Relaxed structures from a DFT study of the reaction O-SiMe2(NMe2)* + H2O → O-SiMe2(OH)* + HNMe2 (co-reactant's ligand exchange; following O-H* + SiMe2(NMe2)2 → O-SiMe2(NMe2)* + HNMe2; the grafted Si is bonded to one O of the surface) on hydroxylated α-Al2O3(0001), with 15.3 bridging OH per nm²

They can include metastable forms and reference structures, such as a clean host or a free molecule. Learned potentials proposed many of the starting structures, and made any amorphous part.

A slab (Al49C4H32NO84Si), relaxed in r2SCAN+rVV10 with the first 35 atoms held:
171
Lattice="12.5758 0 0 -6.2879 10.891 0 0 0 25" pbc="T T F"
Al 0.001 0 6
Al 8.085 1.556 6
Al 3.594 3.112 6
Al -0.897 4.668 6
Al 7.187 6.224 6
Al 2.696 7.78 6
Al -1.796 9.335 6
O 11.002 0.59 6.137
O 1.299 1.069 6.137
O 3.871 1.453 6.137
O 6.511 2.146 6.137
O 9.383 2.625 6.137
O -0.621 3.009 6.137
O 2.019 3.702 6.137
O 4.892 4.181 6.137
O 7.464 4.565 6.137
O -2.472 5.258 6.137
O 0.401 5.737 6.137
O 2.972 6.121 6.137
O 5.612 6.814 6.137
O -4.091 7.293 6.137
O -1.519 7.677 6.137
O 1.121 8.369 6.137
O 3.994 8.848 6.137
O 6.565 9.233 6.137
O -3.37 9.925 6.137
O -0.498 10.404 6.137
O 2.074 10.788 6.137
Al 5.39 1.038 7.002
Al 0.899 2.594 7.002
Al 8.984 4.149 7.002
Al 4.492 5.705 7.002
Al 0.001 7.261 7.002
Al -4.49 8.817 7.002
Al 3.594 10.373 7.002
Al 2.695 0.519 7.279
Al 10.78 2.075 7.28
Al 6.289 3.631 7.28
Al 1.797 5.188 7.283
Al -2.694 6.742 7.28
Al 5.39 8.298 7.283
Al 0.9 9.854 7.28
O 4.277 0.065 8.277
O 6.79 0.56 8.277
O 9.598 0.933 8.279
O -0.215 1.621 8.278
O 2.299 2.114 8.275
O 5.107 2.488 8.278
O 7.869 3.177 8.28
O 10.381 3.672 8.275
O 0.617 4.047 8.279
O 3.376 4.736 8.285
O 5.89 5.226 8.274
O 8.699 5.601 8.278
O -1.112 6.288 8.281
O 1.401 6.785 8.284
O 4.202 7.153 8.29
O 6.97 7.845 8.278
O -3.091 8.339 8.276
O -0.28 8.711 8.28
O 2.475 9.4 8.284
O 4.992 9.894 8.278
O -4.774 10.268 8.277
Al 0.002 0 9.15
Al 8.088 1.556 9.15
Al 3.594 3.11 9.148
Al -0.896 4.665 9.15
Al 7.184 6.221 9.147
Al -1.793 9.334 9.144
Al 2.692 7.782 9.167
Al 5.392 1.037 9.608
Al 0.898 2.596 9.611
Al 8.983 4.151 9.609
Al 4.481 5.706 9.618
Al 0.001 7.26 9.614
Al -4.493 8.819 9.607
Al 3.592 10.372 9.612
O -0.629 3.233 10.445
O 8.363 0.119 10.465
O 11.187 0.48 10.467
O 1.114 0.966 10.465
O 3.874 1.671 10.461
O 6.698 2.032 10.467
O 9.197 2.521 10.464
O 2.214 3.581 10.461
O 4.713 4.074 10.463
O 7.466 4.789 10.463
O -2.285 5.148 10.466
O 0.224 5.644 10.48
O 2.948 6.336 10.501
O 5.803 6.699 10.455
O 8.299 7.189 10.461
O -1.523 7.899 10.458
O 1.303 8.246 10.493
O 3.8 8.741 10.463
O 6.566 9.46 10.458
O -3.186 9.815 10.462
O -0.68 10.3 10.459
Al 2.697 0.517 11.385
Al 10.782 2.079 11.382
Al 6.296 3.63 11.382
Al 1.797 5.156 11.421
Al -2.698 6.74 11.379
Al 5.394 8.305 11.369
Al 0.905 9.851 11.385
Al 12.555 0.028 11.724
Al 8.066 1.575 11.722
Al 3.584 3.119 11.713
Al -0.908 4.689 11.717
Al 7.163 6.247 11.717
Al -1.82 9.357 11.706
Al 2.673 7.777 11.758
O 0.626 4.203 12.526
O 4.257 7.322 12.51
O 6.945 0.438 12.613
H 4.825 0.597 12.645
O 9.608 1.106 12.568
O -0.419 1.554 12.623
O 2.459 1.996 12.61
H 0.325 2.183 12.636
O 5.126 2.647 12.562
O 7.667 3.098 12.628
O -2.04 3.565 12.608
H 8.425 3.708 12.648
O 3.193 4.636 12.618
O 6.047 5.111 12.617
H 3.935 5.264 12.617
O 8.705 5.771 12.567
O -1.316 6.222 12.623
H -0.597 6.875 12.6
O 6.769 7.772 12.62
O -2.946 8.227 12.599
H 7.524 8.384 12.642
O -0.279 8.88 12.552
O 2.282 9.317 12.639
O 5.14 9.786 12.602
O -4.767 10.437 12.566
O -2.214 10.872 12.625
H 3.044 9.921 12.652
O 1.627 6.675 12.813
H 7.352 0.153 13.435
H 2.858 1.707 13.434
H -1.632 3.278 13.428
H 6.472 4.81 13.424
H 4.483 7.454 13.428
H -2.565 7.955 13.436
H 5.521 9.483 13.43
H 9.774 1.376 13.471
H 5.296 2.905 13.468
H 0.807 4.436 13.47
H 8.86 6.048 13.47
H -0.162 9.185 13.451
H -4.602 10.697 13.472
Si 1.648 6.585 14.452
H 4.103 6.19 14.918
H -0.514 7.787 14.948
H 2.968 4.106 15.049
N 1.084 5.019 15.027
H -0.968 5.469 15.024
H 3.637 7.896 15.147
H 0.908 8.854 15.077
C 3.314 6.857 15.268
C 0.528 7.846 15.266
H 1.62 3.032 15.423
H -0.564 3.817 15.503
C 2.016 4.044 15.573
C -0.252 4.867 15.583
H 3.194 6.689 16.342
H 0.55 7.69 16.349
H -0.304 5.14 16.647
H 2.184 4.183 16.651

A slab (Al49C4H34NO85Si), relaxed in r2SCAN+rVV10 with the first 35 atoms held:
174
Lattice="12.5758 0 0 -6.2879 10.891 0 0 0 25" pbc="T T F"
Al 0.001 0 6
Al 8.085 1.556 6
Al 3.594 3.112 6
Al -0.897 4.668 6
Al 7.187 6.224 6
Al 2.696 7.78 6
Al -1.796 9.335 6
O 11.002 0.59 6.137
O 1.299 1.069 6.137
O 3.871 1.453 6.137
O 6.511 2.146 6.137
O 9.383 2.625 6.137
O -0.621 3.009 6.137
O 2.019 3.702 6.137
O 4.892 4.181 6.137
O 7.464 4.565 6.137
O -2.472 5.258 6.137
O 0.401 5.737 6.137
O 2.972 6.121 6.137
O 5.612 6.814 6.137
O -4.091 7.293 6.137
O -1.519 7.677 6.137
O 1.121 8.369 6.137
O 3.994 8.848 6.137
O 6.565 9.233 6.137
O -3.37 9.925 6.137
O -0.498 10.404 6.137
O 2.074 10.788 6.137
Al 5.39 1.038 7.002
Al 0.899 2.594 7.002
Al 8.984 4.149 7.002
Al 4.492 5.705 7.002
Al 0.001 7.261 7.002
Al -4.49 8.817 7.002
Al 3.594 10.373 7.002
Al 2.695 0.518 7.28
Al 10.78 2.074 7.28
Al 6.289 3.631 7.281
Al 1.796 5.19 7.283
Al -2.693 6.742 7.28
Al 5.389 8.298 7.283
Al 0.899 9.854 7.281
O 4.274 0.068 8.283
O 6.786 0.561 8.277
O 9.598 0.934 8.275
O -0.214 1.622 8.28
O 2.297 2.114 8.279
O 5.103 2.487 8.28
O 7.87 3.176 8.28
O 10.387 3.668 8.277
O 0.615 4.047 8.282
O 3.374 4.736 8.283
O 5.89 5.225 8.274
O 8.702 5.599 8.275
O -1.11 6.29 8.284
O 1.4 6.786 8.282
O 4.206 7.152 8.286
O 6.971 7.843 8.278
O -3.091 8.339 8.275
O -0.282 8.715 8.279
O 2.476 9.401 8.282
O 4.992 9.894 8.274
O -4.776 10.268 8.28
Al 8.087 1.553 9.15
Al 3.591 3.115 9.145
Al 7.187 6.218 9.14
Al -1.794 9.335 9.148
Al -0.895 4.667 9.154
Al 2.694 7.784 9.168
Al 6.285 10.89 9.152
Al 5.387 1.042 9.612
Al 0.899 2.592 9.61
Al 8.99 4.145 9.608
Al 4.484 5.709 9.617
Al 0.006 7.265 9.615
Al -4.496 8.816 9.606
Al 3.59 10.37 9.612
O 8.358 0.13 10.454
O 11.184 0.479 10.458
O 1.103 0.96 10.474
O 3.86 1.677 10.476
O 6.692 2.038 10.47
O 9.202 2.522 10.469
O -0.609 3.226 10.475
O 2.198 3.591 10.47
O 4.712 4.069 10.451
O 7.469 4.784 10.456
O -2.273 5.135 10.456
O 0.23 5.645 10.487
O 2.954 6.349 10.48
O 5.805 6.692 10.468
O 8.311 7.181 10.451
O -1.516 7.911 10.459
O 1.301 8.251 10.487
O 3.806 8.738 10.455
O 6.557 9.443 10.457
O -3.189 9.815 10.462
O -0.684 10.306 10.47
Al 2.678 0.512 11.382
Al 10.787 2.07 11.389
Al 6.29 3.635 11.386
Al 1.809 5.212 11.416
Al -2.678 6.738 11.365
Al 5.384 8.284 11.405
Al 0.91 9.855 11.382
Al 8.064 1.582 11.722
Al 3.591 3.137 11.7
Al -0.89 4.679 11.728
Al 7.198 6.23 11.7
Al -1.819 9.369 11.717
Al 6.235 10.859 11.724
Al 2.706 7.796 11.76
O 3.221 4.67 12.524
O -4.774 10.447 12.55
O 4.049 0.008 12.623
O 6.945 0.447 12.616
H 4.798 0.627 12.648
O 9.607 1.111 12.563
O 2.389 2.053 12.624
O 5.11 2.652 12.573
O 7.659 3.105 12.626
O -2.009 3.551 12.619
H 8.409 3.723 12.649
O 6.058 5.132 12.603
O 8.732 5.754 12.551
O -1.321 6.222 12.575
H 4.409 6.389 12.602
H -0.598 6.867 12.614
O 4.263 7.349 12.597
O 6.831 7.762 12.604
O -2.95 8.232 12.592
H 7.596 8.365 12.571
O -0.285 8.898 12.594
O 2.293 9.353 12.578
O 5.106 9.749 12.572
H 3.056 9.956 12.602
O -0.443 1.483 12.653
H 0.413 1.924 12.693
O 0.645 4.346 12.657
H 1.047 3.482 12.8
O 1.639 6.714 12.789
H 7.372 0.161 13.428
H 6.43 4.855 13.443
H -2.597 7.959 13.441
H 9.785 1.331 13.477
H 2.749 1.724 13.452
H 5.287 2.926 13.473
H -1.618 3.273 13.451
H 2.974 4.767 13.479
H 8.912 5.994 13.459
H -0.173 9.263 13.473
H 5.316 9.521 13.492
H -4.623 10.499 13.493
H 6.365 8.131 14.226
Si 1.618 6.654 14.436
H 3.309 8.465 14.812
H -0.618 5.578 14.862
H 4.423 6.304 14.893
N 2.59 5.294 15.027
H -0.692 7.325 15.013
O 6.163 8.709 15
H 1.685 9.033 15.139
C -0.068 6.449 15.208
C 2.351 8.175 15.241
H 1.004 3.942 15.265
H 4.542 4.624 15.425
C 3.942 5.541 15.507
H 5.49 8.245 15.504
H 2.606 3.275 15.605
C 1.973 4.167 15.706
H 0.071 6.382 16.292
H 2.475 7.974 16.31
H 3.969 5.854 16.56
H 1.834 4.345 16.782

A slab (Al49C4H34NO85Si), relaxed in r2SCAN+rVV10 with the first 35 atoms held:
174
Lattice="12.5758 0 0 -6.2879 10.891 0 0 0 25" pbc="T T F"
Al 0.001 0 6
Al 8.085 1.556 6
Al 3.594 3.112 6
Al -0.897 4.668 6
Al 7.187 6.224 6
Al 2.696 7.78 6
Al -1.796 9.335 6
O 11.002 0.59 6.137
O 1.299 1.069 6.137
O 3.871 1.453 6.137
O 6.511 2.146 6.137
O 9.383 2.625 6.137
O -0.621 3.009 6.137
O 2.019 3.702 6.137
O 4.892 4.181 6.137
O 7.464 4.565 6.137
O -2.472 5.258 6.137
O 0.401 5.737 6.137
O 2.972 6.121 6.137
O 5.612 6.814 6.137
O -4.091 7.293 6.137
O -1.519 7.677 6.137
O 1.121 8.369 6.137
O 3.994 8.848 6.137
O 6.565 9.233 6.137
O -3.37 9.925 6.137
O -0.498 10.404 6.137
O 2.074 10.788 6.137
Al 5.39 1.038 7.002
Al 0.899 2.594 7.002
Al 8.984 4.149 7.002
Al 4.492 5.705 7.002
Al 0.001 7.261 7.002
Al -4.49 8.817 7.002
Al 3.594 10.373 7.002
Al 2.695 0.518 7.28
Al 10.78 2.074 7.28
Al 6.289 3.631 7.28
Al 1.797 5.19 7.283
Al -2.693 6.742 7.28
Al 5.389 8.298 7.283
Al 0.9 9.854 7.281
O 4.274 0.068 8.283
O 6.786 0.562 8.277
O 9.598 0.934 8.275
O -0.214 1.622 8.28
O 2.297 2.114 8.279
O 5.103 2.488 8.279
O 7.87 3.176 8.28
O 10.387 3.668 8.277
O 0.615 4.046 8.281
O 3.374 4.736 8.283
O 5.891 5.225 8.274
O 8.702 5.599 8.275
O -1.11 6.29 8.284
O 1.4 6.786 8.282
O 4.206 7.152 8.286
O 6.971 7.843 8.278
O -3.091 8.34 8.275
O -0.281 8.715 8.278
O 2.476 9.401 8.282
O 4.992 9.894 8.274
O -4.776 10.268 8.28
Al 3.591 3.115 9.144
Al 7.187 6.218 9.141
Al -1.793 9.335 9.148
Al 8.088 1.553 9.15
Al -0.895 4.667 9.154
Al 2.694 7.784 9.167
Al 6.285 10.89 9.152
Al 5.387 1.042 9.612
Al 0.899 2.592 9.609
Al 8.989 4.145 9.608
Al 4.484 5.709 9.616
Al 0.006 7.265 9.614
Al -4.496 8.817 9.606
Al 3.589 10.369 9.611
O 8.358 0.13 10.453
O 11.185 0.478 10.459
O 1.103 0.961 10.475
O 3.86 1.677 10.475
O 6.692 2.038 10.47
O 9.202 2.522 10.468
O -0.609 3.225 10.474
O 2.199 3.591 10.469
O 4.712 4.071 10.451
O 7.47 4.785 10.456
O -2.274 5.135 10.458
O 0.23 5.644 10.486
O 2.954 6.349 10.48
O 5.806 6.692 10.468
O 8.311 7.183 10.452
O -1.515 7.911 10.458
O 1.301 8.251 10.487
O 3.806 8.738 10.455
O 6.557 9.443 10.457
O -3.189 9.815 10.463
O -0.684 10.307 10.469
Al 2.678 0.513 11.381
Al 10.787 2.07 11.389
Al 6.291 3.636 11.386
Al 1.809 5.212 11.414
Al -2.678 6.738 11.365
Al 5.384 8.284 11.405
Al 0.91 9.855 11.381
Al 8.064 1.582 11.722
Al 3.592 3.137 11.7
Al -0.891 4.678 11.728
Al 7.199 6.232 11.7
Al -1.819 9.369 11.717
Al 6.236 10.858 11.726
Al 2.705 7.796 11.76
O 3.22 4.67 12.525
O 4.049 0.009 12.622
O 6.945 0.447 12.616
H 4.8 0.627 12.647
O 9.607 1.11 12.563
O 2.389 2.054 12.624
O 5.11 2.654 12.573
O 7.659 3.105 12.626
O -2.009 3.549 12.617
O 6.059 5.133 12.602
O 8.73 5.758 12.556
O -1.319 6.223 12.573
H 4.406 6.387 12.6
H -0.592 6.864 12.61
O 4.262 7.348 12.597
O 6.829 7.762 12.606
O -2.942 8.23 12.598
H 7.59 8.369 12.58
O -0.284 8.899 12.593
O 2.293 9.353 12.578
O 5.106 9.748 12.573
H 3.054 9.958 12.601
O -4.773 10.447 12.551
O -0.442 1.483 12.653
H 0.413 1.925 12.693
H 8.409 3.723 12.653
O 0.645 4.346 12.656
H 1.047 3.484 12.803
O 1.637 6.714 12.788
H 7.369 0.16 13.429
H 6.431 4.857 13.443
H -2.557 7.944 13.43
H 9.785 1.33 13.477
H 2.752 1.724 13.451
H 5.286 2.928 13.473
H -1.621 3.272 13.451
H 2.96 4.759 13.477
H 8.889 6.03 13.459
H -0.172 9.263 13.472
H 5.313 9.516 13.492
H -4.619 10.506 13.493
H 6.323 8.099 14.232
Si 1.614 6.653 14.435
H 3.321 8.449 14.8
H -0.643 5.616 14.865
H 4.418 6.254 14.879
N 2.566 5.28 15.026
H -0.683 7.364 15.009
O 6.098 8.656 15.014
H 1.707 9.031 15.144
C -0.076 6.478 15.207
C 2.366 8.165 15.239
H 0.955 3.96 15.274
H 4.505 4.579 15.43
C 3.923 5.508 15.502
H 5.371 8.206 15.453
H 2.545 3.259 15.598
C 1.933 4.164 15.708
H 0.062 6.413 16.291
H 2.499 7.964 16.308
H 3.957 5.833 16.552
H 1.807 4.342 16.785

A slab (Al49C4H34NO85Si), relaxed in r2SCAN+rVV10 with the first 35 atoms held:
174
Lattice="12.5758 0 0 -6.2879 10.891 0 0 0 25" pbc="T T F"
Al 0.001 0 6
Al 8.085 1.556 6
Al 3.594 3.112 6
Al -0.897 4.668 6
Al 7.187 6.224 6
Al 2.696 7.78 6
Al -1.796 9.335 6
O 11.002 0.59 6.137
O 1.299 1.069 6.137
O 3.871 1.453 6.137
O 6.511 2.146 6.137
O 9.383 2.625 6.137
O -0.621 3.009 6.137
O 2.019 3.702 6.137
O 4.892 4.181 6.137
O 7.464 4.565 6.137
O -2.472 5.258 6.137
O 0.401 5.737 6.137
O 2.972 6.121 6.137
O 5.612 6.814 6.137
O -4.091 7.293 6.137
O -1.519 7.677 6.137
O 1.121 8.369 6.137
O 3.994 8.848 6.137
O 6.565 9.233 6.137
O -3.37 9.925 6.137
O -0.498 10.404 6.137
O 2.074 10.788 6.137
Al 5.39 1.038 7.002
Al 0.899 2.594 7.002
Al 8.984 4.149 7.002
Al 4.492 5.705 7.002
Al 0.001 7.261 7.002
Al -4.49 8.817 7.002
Al 3.594 10.373 7.002
Al 2.696 0.52 7.279
Al 10.779 2.075 7.28
Al 6.289 3.631 7.28
Al 1.797 5.188 7.284
Al -2.694 6.741 7.28
Al 5.39 8.298 7.282
Al 0.9 9.854 7.28
O 4.277 0.065 8.277
O 6.79 0.56 8.275
O 9.6 0.932 8.279
O -0.215 1.621 8.279
O 2.298 2.115 8.276
O 5.106 2.489 8.277
O 7.868 3.178 8.279
O 10.382 3.672 8.275
O 0.615 4.046 8.282
O 3.375 4.736 8.286
O 5.889 5.226 8.274
O 8.699 5.601 8.277
O -1.111 6.288 8.281
O 1.401 6.784 8.285
O 4.202 7.153 8.29
O 6.971 7.846 8.278
O -3.091 8.338 8.275
O -0.279 8.711 8.28
O 2.476 9.4 8.283
O 4.992 9.895 8.279
O -4.773 10.269 8.277
Al 0.003 0.001 9.144
Al 3.594 3.11 9.148
Al 7.184 6.22 9.146
Al -1.79 9.333 9.144
Al 8.087 1.556 9.15
Al -0.898 4.666 9.154
Al 2.692 7.783 9.167
Al 5.393 1.037 9.607
Al 0.896 2.598 9.612
Al 8.983 4.151 9.609
Al 4.479 5.706 9.619
Al 0.002 7.257 9.615
Al -4.489 8.817 9.605
Al 3.591 10.374 9.613
O 8.36 0.118 10.462
O 11.191 0.48 10.474
O 1.116 0.965 10.465
O 3.875 1.672 10.459
O 6.697 2.031 10.465
O 9.193 2.519 10.457
O -0.632 3.227 10.455
O 2.211 3.581 10.465
O 4.712 4.074 10.463
O 7.465 4.789 10.462
O -2.284 5.149 10.461
O 0.224 5.642 10.484
O 2.949 6.337 10.504
O 5.802 6.7 10.454
O 8.299 7.189 10.461
O -1.522 7.898 10.458
O 1.305 8.246 10.492
O 3.802 8.744 10.463
O 6.568 9.459 10.455
O -3.184 9.814 10.46
O -0.68 10.299 10.457
Al 2.705 0.517 11.381
Al 10.766 2.079 11.388
Al 6.296 3.628 11.38
Al 1.796 5.158 11.431
Al -2.697 6.738 11.378
Al 5.394 8.305 11.364
Al 0.906 9.852 11.385
Al -0.007 0.017 11.71
Al 8.067 1.573 11.724
Al 3.584 3.12 11.714
Al -0.908 4.684 11.725
Al 7.162 6.246 11.716
Al -1.817 9.354 11.706
Al 2.674 7.779 11.759
O 0.625 4.202 12.537
O 4.26 7.331 12.51
O 6.943 0.438 12.612
H 4.83 0.595 12.646
O 9.606 1.115 12.567
O -0.384 1.554 12.623
O 2.458 1.994 12.607
H 0.345 2.205 12.617
O 5.125 2.646 12.561
O 7.663 3.101 12.62
O -2.06 3.569 12.582
H 8.425 3.706 12.635
O 3.194 4.635 12.622
O 6.045 5.112 12.616
H 3.939 5.259 12.621
O 8.703 5.775 12.568
O -1.318 6.22 12.623
H -0.597 6.871 12.604
O 6.772 7.774 12.618
O -2.944 8.226 12.6
H 7.534 8.377 12.634
O -0.277 8.878 12.551
O 2.283 9.321 12.636
O 5.159 9.794 12.618
O -4.756 10.432 12.559
O -2.211 10.871 12.623
H 3.038 9.935 12.651
O 1.631 6.677 12.815
H 7.345 0.163 13.439
H 2.852 1.711 13.436
H 6.47 4.809 13.423
H 4.483 7.448 13.43
H -2.557 7.948 13.433
H -0.156 9.183 13.45
H 5.575 9.445 13.411
H 9.766 1.343 13.493
H 5.299 2.9 13.467
H -1.865 3.363 13.5
H 0.77 4.453 13.485
H 8.854 6.052 13.471
H -4.568 10.671 13.465
H 11.588 1.517 14.163
Si 1.657 6.595 14.456
H 4.108 6.13 14.894
O 11.011 1.715 14.951
H 2.873 4.052 15.025
N 1.035 5.056 15.032
H -0.456 7.871 14.986
H 1.001 8.899 15.038
H -0.997 5.592 15.069
H 3.686 7.844 15.16
C 3.338 6.81 15.262
C 0.597 7.909 15.267
H 11.088 0.967 15.546
H 1.482 3.057 15.47
H -0.652 3.946 15.605
C 1.935 4.05 15.578
C -0.294 4.98 15.634
H 3.221 6.625 16.333
H 0.649 7.78 16.352
H 2.142 4.207 16.647
H -0.299 5.307 16.684

A slab (Al49C2H27O85Si), relaxed in r2SCAN+rVV10 with the first 35 atoms held:
164
Lattice="12.5758 0 0 -6.2879 10.891 0 0 0 25" pbc="T T F"
Al 0.001 0 6
Al 8.085 1.556 6
Al 3.594 3.112 6
Al -0.897 4.668 6
Al 7.187 6.224 6
Al 2.696 7.78 6
Al -1.796 9.335 6
O 11.002 0.59 6.137
O 1.299 1.069 6.137
O 3.871 1.453 6.137
O 6.511 2.146 6.137
O 9.383 2.625 6.137
O -0.621 3.009 6.137
O 2.019 3.702 6.137
O 4.892 4.181 6.137
O 7.464 4.565 6.137
O -2.472 5.258 6.137
O 0.401 5.737 6.137
O 2.972 6.121 6.137
O 5.612 6.814 6.137
O -4.091 7.293 6.137
O -1.519 7.677 6.137
O 1.121 8.369 6.137
O 3.994 8.848 6.137
O 6.565 9.233 6.137
O -3.37 9.925 6.137
O -0.498 10.404 6.137
O 2.074 10.788 6.137
Al 5.39 1.038 7.002
Al 0.899 2.594 7.002
Al 8.984 4.149 7.002
Al 4.492 5.705 7.002
Al 0.001 7.261 7.002
Al -4.49 8.817 7.002
Al 3.594 10.373 7.002
Al 2.696 0.519 7.28
Al 10.78 2.075 7.281
Al 6.289 3.631 7.28
Al 1.797 5.188 7.283
Al -2.694 6.742 7.281
Al 5.391 8.299 7.281
Al 0.898 9.854 7.281
O 4.276 0.064 8.279
O 6.79 0.559 8.278
O 9.597 0.933 8.28
O -0.216 1.623 8.28
O 2.298 2.116 8.276
O 5.106 2.488 8.277
O 7.869 3.177 8.28
O 10.382 3.67 8.276
O 0.616 4.048 8.28
O 3.376 4.736 8.284
O 5.89 5.226 8.274
O 8.7 5.6 8.278
O -1.11 6.287 8.282
O 1.401 6.784 8.283
O 4.204 7.154 8.286
O 6.97 7.846 8.277
O -3.093 8.339 8.274
O -0.279 8.711 8.281
O 2.477 9.402 8.282
O 4.992 9.895 8.278
O -4.775 10.269 8.277
Al 0.002 0.001 9.15
Al 3.595 3.111 9.148
Al -0.897 4.665 9.149
Al 7.185 6.221 9.147
Al -1.794 9.331 9.15
Al 8.085 1.555 9.152
Al 2.693 7.783 9.155
Al 5.39 1.035 9.61
Al 0.899 2.597 9.612
Al 8.981 4.149 9.609
Al 4.485 5.705 9.616
Al 0.002 7.262 9.617
Al -4.492 8.819 9.607
Al 3.591 10.375 9.611
O 8.361 0.118 10.469
O 11.186 0.481 10.467
O 1.113 0.966 10.464
O 3.871 1.673 10.46
O 6.698 2.034 10.463
O 9.199 2.521 10.467
O -0.623 3.237 10.459
O 2.206 3.587 10.467
O 4.71 4.074 10.461
O 7.464 4.787 10.463
O -2.286 5.145 10.461
O 0.228 5.644 10.49
O 2.955 6.338 10.49
O 5.804 6.7 10.454
O 8.297 7.188 10.458
O -1.529 7.897 10.451
O 1.313 8.253 10.485
O 3.807 8.741 10.462
O 6.566 9.46 10.457
O -3.187 9.812 10.463
O -0.685 10.295 10.462
Al 2.695 0.513 11.384
Al 10.784 2.078 11.386
Al 6.292 3.627 11.384
Al 1.809 5.174 11.426
Al -2.703 6.743 11.373
Al 5.404 8.304 11.374
Al 0.893 9.854 11.39
Al 12.556 0.024 11.723
Al 8.066 1.576 11.725
Al 3.578 3.115 11.712
Al -0.918 4.694 11.716
Al 7.162 6.243 11.717
Al 2.694 7.782 11.728
Al -1.819 9.355 11.723
O 4.26 7.326 12.512
O -0.276 8.878 12.54
O 6.924 0.448 12.585
H 4.823 0.595 12.643
O 9.609 1.105 12.57
O -0.418 1.549 12.624
O 2.445 1.996 12.606
H 0.342 2.154 12.64
O 5.118 2.651 12.565
O 7.664 3.097 12.628
O -2.036 3.565 12.613
O 0.625 4.225 12.555
O 3.181 4.626 12.618
O 6.041 5.112 12.614
H 3.925 5.25 12.637
O 8.704 5.766 12.562
O -1.328 6.226 12.604
H -0.609 6.879 12.574
O 6.773 7.769 12.619
O -2.95 8.225 12.601
H 7.53 8.378 12.645
O 2.31 9.337 12.627
O 5.138 9.786 12.597
H 3.064 9.956 12.626
O -4.769 10.434 12.563
O -2.223 10.877 12.621
H 8.416 3.713 12.651
O 1.646 6.692 12.782
H 2.838 1.708 13.433
H -1.639 3.274 13.438
H 6.451 4.821 13.432
H 4.493 7.378 13.436
H -2.579 7.957 13.445
H 5.498 9.488 13.436
H 7.169 0.213 13.481
H 9.769 1.361 13.478
H 5.271 2.922 13.47
H 0.791 4.402 13.48
H 8.867 6.034 13.467
H -0.08 8.877 13.485
H -4.597 10.678 13.472
H 1.688 8.935 14.212
Si 1.644 6.802 14.426
H -0.553 5.653 14.779
O 1.179 8.348 14.817
H 3.853 5.677 14.863
C 0.418 5.681 15.274
C 3.294 6.52 15.271
H 3.926 7.413 15.265
H 0.79 4.66 15.408
H 0.278 6.085 16.281
H 3.093 6.311 16.326
